Relaxed structures: Pb2Ti3O8

Films of Pb2Ti3O8 with (110) faces were cut to different thicknesses. Each has the bulk's composition, and bare surfaces. Indices refer to the conventional cell of the ordered crystal (C2/m). The in-plane lattice was held at the bulk's, and all atoms relaxed.

Pb2Ti3O8 (C2/m), relaxed in r2SCAN+rVV10:
{"group": "C2/m", "cell": {"a": 12.215, "b": 5.999, "c": 5.132, "beta": 109.71}, "sites": [["O", "4i", 0.0873, 0, 0.3974], ["O", "4i", 0.0977, 0.5, 0.4635], ["O", "8j", 0.0905, 0.2273, 0.8909], ["Pb", "4i", 0.2067, 0.5, 0.1631], ["Ti", "2a", 0, 0, 0], ["Ti", "4h", 0, 0.2591, 0.5]]}

The (110) surface of Pb2Ti3O8 (C2/m), 5.3 Å film, relaxed in HSE06:
13
Lattice="5.1311 -0.0481 0 -2.0993 6.7307 0 0 0 17.2759" pbc="T T F"
O -1.095 3.932 6.997
Pb -0.064 0.719 7.115
O -0.107 6.559 7.228
Ti 0.303 4.893 7.634
O 1.369 2.971 7.946
O 2.147 5.498 8.199
Ti 3.058 3.767 8.638
O 3.969 2.037 9.077
O -0.383 4.611 9.33
Ti 0.683 2.689 9.642
O 1.092 1.023 10.047
Pb 3.149 0.133 10.161
O 2.08 3.65 10.279

The (110) surface of Pb2Ti3O8 (C2/m), 5.3 Å film, relaxed in PBEsol:
13
Lattice="5.129 0.0001 0 -2.038 6.446 0 0 0 17.2759" pbc="T T F"
Pb -0.199 0.912 7.042
O -1.054 3.654 6.995
O -0.171 6.341 7.042
Ti 0.312 4.752 7.582
O 1.421 2.767 7.977
O 2.137 5.351 8.147
Ti 3.091 3.646 8.638
O 4.045 1.941 9.129
O -0.367 4.526 9.299
Ti 0.742 2.54 9.694
O 1.224 0.951 10.233
Pb 1.253 6.381 10.234
O 2.108 3.638 10.281

The (110) surface of Pb2Ti3O8 (C2/m), 5.3 Å film, relaxed in r2SCAN:
13
Lattice="5.145 -0.02 0 -2.0696 6.5751 0 0 0 17.2759" pbc="T T F"
O -1.084 3.793 6.99
Pb -0.161 0.842 7.058
O -0.158 6.459 7.14
Ti 0.302 4.831 7.606
O 1.401 2.863 7.955
O 2.141 5.437 8.189
Ti 3.087 3.702 8.638
O 4.033 1.968 9.086
O -0.373 4.562 9.321
Ti 0.726 2.594 9.67
O 1.186 0.966 10.136
Pb 3.259 0.008 10.218
O 2.112 3.632 10.285

The (110) surface of Pb2Ti3O8 (C2/m), 5.3 Å film, relaxed in r2SCAN+rVV10:
13
Lattice="5.136 -0.0096 0 -2.0531 6.4888 0 0 0 17.2759" pbc="T T F"
Pb -0.187 0.874 7.041
O -1.075 3.727 6.99
O -0.157 6.397 7.114
Ti 0.309 4.782 7.597
O 1.406 2.814 7.96
O 2.14 5.388 8.188
Ti 3.088 3.662 8.638
O 4.037 1.937 9.088
O -0.365 4.52 9.316
Ti 0.732 2.553 9.679
O 1.198 0.937 10.162
Pb 1.228 6.46 10.235
O 2.116 3.607 10.286

The (110) surface of Pb2Ti3O8 (C2/m), 10.6 Å film, relaxed in HSE06:
26
Lattice="5.1311 -0.0481 0 -2.0993 6.7307 0 0 0 22.593" pbc="T T F"
O -0.966 3.757 6.943
Pb -0.055 1.179 7.11
O -0.257 6.631 7.289
Ti 0.251 5.014 7.612
O 2.093 5.226 7.803
O 1.411 2.683 8.181
Ti 2.972 3.675 8.421
O 4.101 2.002 9.142
O -0.443 4.608 9.292
Ti 0.536 2.981 9.992
O 2.169 3.884 10.229
Pb 3.082 0.266 10.299
O 1.13 1.357 10.832
O -0.118 3.31 11.761
Pb 3.061 4.354 12.294
O 3.974 0.735 12.364
Ti 0.476 1.687 12.601
O 1.454 0.059 13.301
O 2.042 2.617 13.451
Ti 3.171 0.944 14.172
O -0.399 1.985 14.412
O 1.95 6.124 14.79
Ti -1.339 6.384 14.981
O -0.831 4.767 15.304
Pb 1.067 3.489 15.483
O 1.978 0.911 15.65

The (110) surface of Pb2Ti3O8 (C2/m), 10.6 Å film, relaxed in PBEsol:
26
Lattice="5.129 0.0001 0 -2.038 6.446 0 0 0 22.593" pbc="T T F"
O -0.995 3.636 6.933
Pb -0.167 1.036 7.074
O -0.181 6.422 7.177
Ti 0.312 4.806 7.607
O 2.16 5.254 7.896
O 1.356 2.757 8.118
Ti 2.99 3.61 8.43
O 4.092 1.982 9.13
O -0.429 4.54 9.295
Ti 0.549 2.889 9.999
O 2.18 3.8 10.243
Pb 3.127 0.188 10.265
O 1.122 1.253 10.806
O -0.068 3.239 11.787
Pb 3.056 4.304 12.328
O 4.003 0.693 12.35
Ti 0.505 1.603 12.594
O -0.555 6.398 13.298
O 2.091 2.51 13.463
Ti 3.193 0.882 14.163
O -0.302 1.735 14.475
O 1.984 5.685 14.697
Ti -1.296 6.132 14.986
O -0.803 4.517 15.416
Pb 1.221 3.456 15.519
O 2.049 0.856 15.66

The (110) surface of Pb2Ti3O8 (C2/m), 10.6 Å film, relaxed in r2SCAN:
26
Lattice="5.145 -0.02 0 -2.0696 6.5751 0 0 0 22.593" pbc="T T F"
O -0.993 3.713 6.927
Pb -0.141 1.051 7.087
O -0.215 6.53 7.269
Ti 0.292 4.898 7.618
O 2.147 5.28 7.872
O 1.363 2.765 8.117
Ti 2.988 3.645 8.414
O 4.102 1.981 9.119
O -0.438 4.568 9.301
Ti 0.545 2.924 9.988
O 2.189 3.811 10.236
Pb 3.112 0.218 10.289
O 1.119 1.29 10.812
O -0.08 3.283 11.781
Pb 3.072 4.334 12.304
O 3.996 0.741 12.357
Ti 0.494 1.648 12.605
O 1.477 0.004 13.292
O 2.082 2.571 13.474
Ti 3.196 0.908 14.179
O -0.324 1.807 14.476
O 1.967 5.847 14.721
Ti -1.323 6.249 14.975
O -0.815 4.618 15.324
Pb 1.18 3.522 15.506
O 2.032 0.859 15.666

The (110) surface of Pb2Ti3O8 (C2/m), 10.6 Å film, relaxed in r2SCAN+rVV10:
26
Lattice="5.136 -0.0096 0 -2.0531 6.4888 0 0 0 22.593" pbc="T T F"
O -0.999 3.678 6.931
Pb -0.163 1.029 7.077
O -0.195 6.475 7.26
Ti 0.302 4.842 7.623
O 2.155 5.263 7.905
O 1.348 2.766 8.112
Ti 2.987 3.614 8.427
O 4.091 1.967 9.119
O -0.439 4.538 9.308
Ti 0.544 2.889 9.99
O 2.189 3.77 10.242
Pb 3.116 0.194 10.286
O 1.109 1.254 10.807
O -0.063 3.263 11.786
Pb 3.066 4.314 12.307
O 3.994 0.737 12.351
Ti 0.502 1.628 12.603
O -0.568 6.468 13.285
O 2.091 2.541 13.474
Ti 3.195 0.894 14.166
O -0.302 1.751 14.48
O 1.975 5.733 14.688
Ti -1.308 6.164 14.97
O -0.812 4.531 15.333
Pb 1.209 3.488 15.516
O 2.046 0.839 15.662

The (110) surface of Pb2Ti3O8 (C2/m), 16.0 Å film, relaxed in HSE06:
39
Lattice="5.1311 -0.0481 0 -2.0993 6.7307 0 0 0 27.91" pbc="T T F"
O -0.936 3.609 6.91
Pb -0.01 1.049 7.064
O -0.231 6.481 7.267
Ti 0.275 4.862 7.587
O 2.118 5.069 7.767
O 1.445 2.521 8.159
Ti 3 3.527 8.392
O 4.13 1.859 9.095
O -0.421 4.449 9.265
Ti 0.559 2.81 9.975
Pb 3.112 0.121 10.209
O 2.19 3.736 10.202
O 1.127 1.166 10.788
O -0.095 3.148 11.737
Pb 3.091 4.244 12.23
O 4.006 0.528 12.274
Ti 0.527 1.524 12.58
O 2.171 2.39 13.164
O -0.706 6.712 13.519
Ti 3.085 0.852 13.955
O -0.355 1.771 14.391
O 1.899 6.044 14.746
Ti 0.511 0.227 15.33
O 2.164 1.176 15.636
Pb 0.979 4.191 15.68
O -0.966 5.334 16.173
O -0.089 0.586 17.122
Pb 3.058 1.583 17.701
O 1.88 4.698 17.708
Ti -1.62 5.672 17.935
O -0.639 4.034 18.645
O -0.06 6.575 18.815
Ti 1.07 4.908 19.518
O 2.625 5.913 19.751
O 1.952 3.366 20.143
Ti 3.795 3.572 20.323
O 4.301 1.953 20.643
Pb 1.048 0.703 20.846
O -0.125 4.874 21

The (110) surface of Pb2Ti3O8 (C2/m), 16.0 Å film, relaxed in PBEsol:
39
Lattice="5.129 0.0001 0 -2.038 6.446 0 0 0 27.91" pbc="T T F"
O -0.993 3.621 6.92
Pb -0.15 1.027 7.054
O -0.176 6.402 7.188
Ti 0.313 4.778 7.599
O 2.165 5.236 7.879
O 1.363 2.737 8.114
Ti 2.991 3.598 8.427
O 4.097 1.971 9.102
O -0.431 4.512 9.287
Ti 0.549 2.852 10.002
Pb 3.127 0.163 10.179
O 2.171 3.797 10.243
O 1.104 1.201 10.777
O -0.089 3.183 11.777
O 4.022 0.556 12.277
Pb 3.072 4.325 12.319
Ti 0.527 1.551 12.585
O 2.153 2.405 13.226
O -0.631 6.398 13.49
Ti 3.091 0.846 13.955
O -0.354 1.74 14.42
O 1.992 5.733 14.684
Ti 0.527 0.141 15.325
O 2.161 1.136 15.633
Pb 1.073 3.813 15.591
O -0.895 4.955 16.133
O -0.051 0.491 17.133
Pb 3.056 1.529 17.731
O 1.974 4.341 17.667
Ti -1.533 5.286 17.908
O -0.553 3.626 18.623
O 0.048 6.167 18.808
Ti 1.153 4.54 19.483
O 2.782 5.401 19.796
O 1.98 2.903 20.031
Ti 3.832 3.36 20.311
O 4.32 1.736 20.722
Pb 1.203 0.665 20.856
O 0.009 4.517 20.99

The (110) surface of Pb2Ti3O8 (C2/m), 16.0 Å film, relaxed in r2SCAN:
39
Lattice="5.145 -0.02 0 -2.0696 6.5751 0 0 0 27.91" pbc="T T F"
O -0.984 3.653 6.901
Pb -0.108 1.011 7.049
O -0.204 6.464 7.263
Ti 0.301 4.828 7.598
O 2.158 5.217 7.847
O 1.379 2.699 8.096
Ti 2.996 3.589 8.396
O 4.114 1.925 9.075
O -0.432 4.495 9.281
Ti 0.549 2.838 9.98
Pb 3.128 0.146 10.188
O 2.187 3.758 10.224
O 1.107 1.181 10.764
O -0.099 3.172 11.753
O 4.027 0.546 12.275
Pb 3.089 4.295 12.274
Ti 0.528 1.537 12.578
O 2.169 2.401 13.187
O -0.664 6.537 13.5
Ti 3.098 0.85 13.955
O -0.355 1.758 14.41
O 1.957 5.874 14.723
Ti 0.522 0.182 15.332
O 2.169 1.154 15.635
Pb 1.037 3.979 15.636
O -0.921 5.123 16.157
O -0.057 0.539 17.146
Pb 3.068 1.553 17.722
O 1.939 4.517 17.686
Ti -1.568 5.456 17.93
O -0.587 3.799 18.629
O 0.011 6.35 18.835
Ti 1.129 4.686 19.514
O 2.747 5.576 19.814
O 1.968 3.058 20.063
Ti 3.825 3.447 20.312
O 4.329 1.811 20.647
Pb 1.158 0.708 20.861
O -0.035 4.641 21.009

The (110) surface of Pb2Ti3O8 (C2/m), 16.0 Å film, relaxed in r2SCAN+rVV10:
39
Lattice="5.136 -0.0096 0 -2.0531 6.4888 0 0 0 27.91" pbc="T T F"
O -0.994 3.631 6.914
Pb -0.142 0.988 7.052
O -0.185 6.421 7.254
Ti 0.308 4.783 7.608
O 2.164 5.217 7.884
O 1.36 2.717 8.103
Ti 2.994 3.574 8.42
O 4.099 1.927 9.085
O -0.435 4.482 9.293
Ti 0.547 2.823 9.987
Pb 3.124 0.14 10.196
O 2.183 3.741 10.241
O 1.095 1.169 10.77
O -0.093 3.17 11.764
O 4.021 0.55 12.28
Pb 3.083 4.301 12.295
Ti 0.525 1.542 12.583
O 2.16 2.397 13.201
O -0.646 6.439 13.497
Ti 3.094 0.845 13.955
O -0.355 1.75 14.413
O 1.975 5.783 14.709
Ti 0.527 0.158 15.327
O 2.167 1.14 15.63
Pb 1.052 3.878 15.615
O -0.908 5.019 16.146
O -0.043 0.531 17.14
Pb 3.064 1.551 17.714
O 1.952 4.438 17.669
Ti -1.549 5.366 17.923
O -0.566 3.707 18.617
O 0.036 6.252 18.825
Ti 1.141 4.606 19.49
O 2.775 5.462 19.807
O 1.971 2.962 20.026
Ti 3.827 3.397 20.302
O 4.32 1.759 20.656
Pb 1.194 0.713 20.859
O -0.007 4.558 20.996
